Relaxed surfaces of Ba2N (R-3m)

Miller indices refer to the conventional cell with roughly a = 4.0 Å, c = 22.4 Å. A slab's termination, or an adsorbate's site, needn't be the most stable one. Unless it was free, the lattice is the bulk crystal's, which may come from another functional.

A (01-18) slab (14 Ba and 7 N atoms), relaxed in r2SCAN+rVV10:
21
Lattice="3.9797 0 0 0 11.9183 0 0 0 32.7256" pbc="T T F"
Ba 0 5.436 9.261
Ba 1.99 1.64 10.116
N 1.99 4.184 10.398
N 0 1.326 12.012
Ba 0 10.468 12.131
Ba 0 4.04 12.275
Ba 1.99 1.218 13.881
N 1.99 10.451 13.989
Ba 1.99 7.768 14.449
Ba 0 10.535 15.927
N 0 7.89 16.363
Ba 0 5.246 16.799
Ba 1.99 8.012 18.276
N 1.99 5.329 18.737
Ba 1.99 2.643 18.845
Ba 0 11.74 20.45
Ba 0 5.312 20.595
N 0 2.536 20.714
N 1.99 11.597 22.328
Ba 1.99 2.222 22.61
Ba 0 10.344 23.464
